Relaxed crystal structures

Li7Nb8O24 (P1), relaxed in r2SCAN:
{"group": "P1", "cell": {"a": 7.524, "b": 9.14, "c": 13.611, "alpha": 90.1, "beta": 75.2, "gamma": 70.89}, "sites": [["Li", "1a", 0, 0, 0], ["Li", "1a", -0.0001, 0.5015, 0.4993], ["Li", "1a", 0.1276, 0.1263, 0.6286], ["Li", "1a", 0.1251, 0.6292, 0.1229], ["Li", "1a", 0.2466, 0.2593, 0.2531], ["Li", "1a", 0.2623, 0.7518, 0.7479], ["Li", "1a", 0.3673, 0.8811, 0.377], ["Li", "1a", 0.3796, 0.3793, 0.8738], ["Li", "1a", 0.4938, 0.0098, -0.0038], ["Li", "1a", 0.4925, 0.5184, 0.502], ["Li", "1a", 0.6269, 0.6227, 0.124], ["Li", "1a", 0.6116, 0.1341, 0.6318], ["Li", "1a", 0.8818, 0.3743, 0.876], ["Li", "1a", 0.8867, 0.878, 0.3785], ["Nb", "1a", 0.0046, 0.8464, 0.5741], ["Nb", "1a", 0.0076, 0.3505, 0.0737], ["Nb", "1a", 0.1353, 0.9804, 0.1966], ["Nb", "1a", 0.1344, 0.4837, 0.6989], ["Nb", "1a", 0.259, 0.1044, 0.821], ["Nb", "1a", 0.2602, 0.6051, 0.3203], ["Nb", "1a", 0.3752, 0.7324, 0.9485], ["Nb", "1a", 0.3729, 0.2353, 0.4558], ["Nb", "1a", 0.5065, 0.3577, 0.0699], ["Nb", "1a", 0.5077, 0.8552, 0.5717], ["Nb", "1a", 0.6429, 0.483, 0.696], ["Nb", "1a", 0.6274, 1.0112, 0.2071], ["Nb", "1a", 0.7582, 0.11, 0.8199], ["Nb", "1a", 0.7558, 0.6201, 0.3174], ["Nb", "1a", 0.8678, 0.2491, 0.4304], ["Nb", "1a", 0.8848, 0.7272, 0.9382], ["O", "1a", 0.0105, 0.6486, 0.6039], ["O", "1a", 0.0363, 0.6748, 0.803], ["O", "1a", 0.0537, 0.205, 0.964], ["O", "1a", 0.0765, 0.2206, 0.1721], ["O", "1a", 0.0816, 0.7471, 0.9988], ["O", "1a", 0.1122, 0.2757, 0.4042], ["O", "1a", 0.1294, 0.7828, 0.2337], ["O", "1a", 0.1414, 0.8034, 0.4328], ["O", "1a", 0.1777, 0.3294, 0.5881], ["O", "1a", 0.1963, 0.3448, 0.7964], ["O", "1a", 0.21, 0.8648, 0.6231], ["O", "1a", 0.2409, 0.3986, 0.0294], ["O", "1a", 0.2554, 0.908, 0.8588], ["O", "1a", 0.2667, 0.9303, 0.0576], ["O", "1a", 0.3027, 0.4547, 0.2145], ["O", "1a", 0.3154, 0.4721, 0.4226], ["O", "1a", 0.341, 0.9889, 0.2471], ["O", "1a", 0.3703, 0.5186, 0.6524], ["O", "1a", 0.3719, 0.0359, 0.4841], ["O", "1a", 0.3926, 0.0515, 0.6811], ["O", "1a", 0.4313, 0.5867, 0.839], ["O", "1a", 0.4313, 0.5964, 0.0491], ["O", "1a", 0.4641, 0.1166, 0.8719], ["O", "1a", 0.4914, 0.6517, 0.278], ["O", "1a", 0.5069, 0.1804, 0.3102], ["O", "1a", 0.5089, 0.1541, 0.1071], ["O", "1a", 0.5478, 0.7137, 0.4604], ["O", "1a", 0.5578, 0.7164, 0.6678], ["O", "1a", 0.5904, 0.2369, 0.4998], ["O", "1a", 0.6092, 0.7824, 0.9245], ["O", "1a", 0.622, 0.29, 0.7359], ["O", "1a", 0.6432, 0.3025, 0.931], ["O", "1a", 0.6873, 0.8239, 0.0937], ["O", "1a", 0.694, 0.8507, 0.2954], ["O", "1a", 0.7117, 0.3768, 0.1145], ["O", "1a", 0.7428, 0.8983, 0.5288], ["O", "1a", 0.7448, 0.4207, 0.3631], ["O", "1a", 0.7743, 0.4232, 0.5575], ["O", "1a", 0.8056, 0.9805, 0.7012], ["O", "1a", 0.8178, 0.9716, 0.9174], ["O", "1a", 0.8447, 0.4831, 0.7504], ["O", "1a", 0.8727, 0.0206, 0.1511], ["O", "1a", 0.8875, 0.5331, 0.9783], ["O", "1a", 0.8936, 0.5542, 0.1806], ["O", "1a", 0.9303, 0.0772, 0.3394], ["O", "1a", 0.9586, 0.098, 0.5412], ["O", "1a", 0.961, 0.6185, 0.3721], ["O", "1a", 0.9943, 0.1523, 0.7807]]}

Nb8Mo6O7 (P4/mmm), relaxed in r2SCAN:
{"group": "P4/mmm", "cell": {"a": 4.322, "c": 15.198}, "sites": [["Nb", "2f", 0, 0.5, 0], ["Nb", "2h", 0.5, 0.5, 0.1372], ["Nb", "4i", 0, 0.5, 0.2769], ["Mo", "2h", 0.5, 0.5, 0.3926], ["Mo", "2g", 0, 0, 0.3987], ["Mo", "2e", 0, 0.5, 0.5], ["O", "1a", 0, 0, 0], ["O", "4i", 0, 0.5, 0.136], ["O", "2g", 0, 0, 0.2592]]}

Nb17Mo14O16 (P4/mmm), no spin, relaxed in r2SCAN:
{"group": "P4/mmm", "cell": {"a": 4.31, "c": 34.242}, "sites": [["Nb", "1c", 0.5, 0.5, 0], ["O", "2f", 0, 0.5, 0], ["Nb", "4i", 0, 0.5, 0.0611], ["O", "2g", 0, 0, 0.0614], ["Nb", "2h", 0.5, 0.5, 0.1221], ["O", "4i", 0, 0.5, 0.1222], ["Nb", "4i", 0, 0.5, 0.1835], ["O", "2g", 0, 0, 0.1831], ["Nb", "2h", 0.5, 0.5, 0.2439], ["O", "4i", 0, 0.5, 0.2438], ["Nb", "4i", 0, 0.5, 0.3064], ["O", "2g", 0, 0, 0.2991], ["Mo", "2h", 0.5, 0.5, 0.3578], ["Mo", "2g", 0, 0, 0.3611], ["Mo", "4i", 0, 0.5, 0.4055], ["Mo", "2h", 0.5, 0.5, 0.4526], ["Mo", "2g", 0, 0, 0.4531], ["Mo", "2e", 0, 0.5, 0.5]]}

Nb8V2Re4O7 (P4/mmm), relaxed in r2SCAN:
{"group": "P4/mmm", "cell": {"a": 4.264, "c": 15.052}, "sites": [["Nb", "2f", 0, 0.5, 0], ["Nb", "2h", 0.5, 0.5, 0.1378], ["Nb", "4i", 0, 0.5, 0.2815], ["Re", "2h", 0.5, 0.5, 0.3986], ["Re", "2g", 0, 0, 0.4036], ["V", "2e", 0, 0.5, 0.5], ["O", "1a", 0, 0, 0], ["O", "4i", 0, 0.5, 0.1385], ["O", "2g", 0, 0, 0.2635]]}

Nb8Mo6O7 (P4/mmm), relaxed in HSEsol:
{"group": "P4/mmm", "cell": {"a": 4.275, "c": 15.013}, "sites": [["Nb", "2f", 0, 0.5, 0], ["Nb", "2h", 0.5, 0.5, 0.1375], ["Nb", "4i", 0, 0.5, 0.277], ["Mo", "2h", 0.5, 0.5, 0.3927], ["Mo", "2g", 0, 0, 0.3985], ["Mo", "2e", 0, 0.5, 0.5], ["O", "1a", 0, 0, 0], ["O", "4i", 0, 0.5, 0.1363], ["O", "2g", 0, 0, 0.2591]]}

Nb8W6O7 (P4/mmm), relaxed in r2SCAN:
{"group": "P4/mmm", "cell": {"a": 4.334, "c": 15.242}, "sites": [["Nb", "2f", 0, 0.5, 0], ["Nb", "2h", 0.5, 0.5, 0.1363], ["Nb", "4i", 0, 0.5, 0.2759], ["W", "2h", 0.5, 0.5, 0.3906], ["W", "2g", 0, 0, 0.3972], ["W", "2e", 0, 0.5, 0.5], ["O", "1a", 0, 0, 0], ["O", "4i", 0, 0.5, 0.1355], ["O", "2g", 0, 0, 0.2585]]}

Cr2Nb8Mo4O7 (P4/mmm), relaxed in r2SCAN:
{"group": "P4/mmm", "cell": {"a": 4.264, "c": 15.135}, "sites": [["Nb", "2f", 0, 0.5, 0], ["Nb", "2h", 0.5, 0.5, 0.1384], ["Nb", "4i", 0, 0.5, 0.2797], ["Mo", "2h", 0.5, 0.5, 0.4014], ["Mo", "2g", 0, 0, 0.4045], ["Cr", "2e", 0, 0.5, 0.5], ["O", "1a", 0, 0, 0], ["O", "4i", 0, 0.5, 0.1375], ["O", "2g", 0, 0, 0.2635]]}

Nb8V2Tc4O7 (P4/mmm), relaxed in r2SCAN:
{"group": "P4/mmm", "cell": {"a": 4.254, "c": 15.021}, "sites": [["Nb", "2f", 0, 0.5, 0], ["Nb", "2h", 0.5, 0.5, 0.1383], ["Nb", "4i", 0, 0.5, 0.2826], ["Tc", "2h", 0.5, 0.5, 0.4], ["Tc", "2g", 0, 0, 0.4042], ["V", "2e", 0, 0.5, 0.5], ["O", "1a", 0, 0, 0], ["O", "4i", 0, 0.5, 0.139], ["O", "2g", 0, 0, 0.2644]]}

Ru4Nb10O7 (P4/mmm), relaxed in r2SCAN:
{"group": "P4/mmm", "cell": {"a": 4.258, "c": 15.477}, "sites": [["Nb", "2f", 0, 0.5, 0], ["Nb", "2h", 0.5, 0.5, 0.1352], ["Nb", "4i", 0, 0.5, 0.2722], ["Ru", "2h", 0.5, 0.5, 0.3936], ["Ru", "2g", 0, 0, 0.396], ["Nb", "2e", 0, 0.5, 0.5], ["O", "1a", 0, 0, 0], ["O", "4i", 0, 0.5, 0.1355], ["O", "2g", 0, 0, 0.262]]}

Nb17V6Tc8O16 (P4/mmm), relaxed in r2SCAN:
{"group": "P4/mmm", "cell": {"a": 4.239, "c": 33.721}, "sites": [["Nb", "1c", 0.5, 0.5, 0], ["O", "2f", 0, 0.5, 0], ["Nb", "4i", 0, 0.5, 0.0624], ["O", "2g", 0, 0, 0.0625], ["Nb", "2h", 0.5, 0.5, 0.1245], ["O", "4i", 0, 0.5, 0.1249], ["Nb", "4i", 0, 0.5, 0.1875], ["O", "2g", 0, 0, 0.1869], ["Nb", "2h", 0.5, 0.5, 0.2488], ["O", "4i", 0, 0.5, 0.2493], ["Nb", "4i", 0, 0.5, 0.3131], ["O", "2g", 0, 0, 0.3056], ["Tc", "2h", 0.5, 0.5, 0.3661], ["Tc", "2g", 0, 0, 0.3682], ["V", "4i", 0, 0.5, 0.4102], ["Tc", "2h", 0.5, 0.5, 0.4552], ["Tc", "2g", 0, 0, 0.4555], ["V", "2e", 0, 0.5, 0.5]]}

Nb8V2Tc4O7 (P4/mmm), relaxed in r2SCAN:
{"group": "P4/mmm", "cell": {"a": 4.287, "c": 29.781}, "sites": [["Nb", "2f", 0, 0.5, 0], ["O", "1a", 0, 0, 0], ["O", "1c", 0.5, 0.5, 0], ["Nb", "2h", 0.5, 0.5, 0.0801], ["O", "4i", 0, 0.5, 0.0729], ["Nb", "4i", 0, 0.5, 0.1436], ["O", "2g", 0, 0, 0.1456], ["Nb", "2h", 0.5, 0.5, 0.2145], ["O", "4i", 0, 0.5, 0.2137], ["Nb", "4i", 0, 0.5, 0.2851], ["O", "2g", 0, 0, 0.2766], ["Tc", "2h", 0.5, 0.5, 0.3443], ["Tc", "2g", 0, 0, 0.3471], ["V", "4i", 0, 0.5, 0.3943], ["Tc", "2h", 0.5, 0.5, 0.4442], ["Tc", "2g", 0, 0, 0.4452], ["Nb", "2e", 0, 0.5, 0.5]]}

Nb17V6Tc8O16 (I4/mmm), relaxed in r2SCAN:
{"group": "I4/mmm", "cell": {"a": 4.239, "c": 67.429}, "sites": [["Nb", "2b", 0, 0, 0.5], ["O", "4c", 0, 0.5, 0], ["Nb", "8g", 0, 0.5, 0.0312], ["O", "4e", 0, 0, 0.0312], ["Nb", "4e", 0, 0, 0.4378], ["O", "8g", 0, 0.5, 0.0625], ["Nb", "8g", 0, 0.5, 0.0938], ["O", "4e", 0, 0, 0.0935], ["Nb", "4e", 0, 0, 0.3756], ["O", "8g", 0, 0.5, 0.1247], ["Nb", "8g", 0, 0.5, 0.1566], ["O", "4e", 0, 0, 0.1529], ["Tc", "4e", 0, 0, 0.3169], ["Tc", "4e", 0, 0, 0.1842], ["V", "8g", 0, 0.5, 0.2052], ["Tc", "4e", 0, 0, 0.2725], ["Tc", "4e", 0, 0, 0.2279], ["V", "4d", 0, 0.5, 0.25]]}

Nb17V6Tc8O16 (P4mm), relaxed in r2SCAN:
{"group": "P4mm", "cell": {"a": 4.244, "c": 33.682}, "sites": [["Nb", "1b", 0.5, 0.5, 0], ["O", "2c", 0.5, 0, -0.0001], ["Nb", "2c", 0.5, 0, 0.0623], ["O", "1a", 0, 0, 0.0626], ["Nb", "1b", 0.5, 0.5, 0.125], ["O", "2c", 0.5, 0, 0.1248], ["Nb", "2c", 0.5, 0, 0.1877], ["O", "1a", 0, 0, 0.1873], ["Nb", "1b", 0.5, 0.5, 0.2503], ["O", "2c", 0.5, 0, 0.249], ["V", "2c", 0.5, 0, 0.3083], ["O", "1a", 0, 0, 0.2997], ["Tc", "1b", 0.5, 0.5, 0.3532], ["Tc", "1a", 0, 0, 0.359], ["V", "2c", 0.5, 0, 0.4012], ["Tc", "1b", 0.5, 0.5, 0.4441], ["Tc", "1a", 0, 0, 0.4462], ["Nb", "2c", 0.5, 0, 0.4953], ["Tc", "1b", 0.5, 0.5, 0.5446], ["Tc", "1a", 0, 0, 0.5441], ["V", "2c", 0.5, 0, 0.5892], ["Tc", "1a", 0, 0, 0.6313], ["Tc", "1b", 0.5, 0.5, 0.633], ["Nb", "2c", 0.5, 0, 0.6864], ["O", "1a", 0, 0, 0.6939], ["Nb", "1b", 0.5, 0.5, 0.7507], ["O", "2c", 0.5, 0, 0.7502], ["Nb", "2c", 0.5, 0, 0.8122], ["O", "1a", 0, 0, 0.8126], ["Nb", "1b", 0.5, 0.5, 0.8752], ["O", "2c", 0.5, 0, 0.8749], ["Nb", "2c", 0.5, 0, 0.9374], ["O", "1a", 0, 0, 0.9374]]}
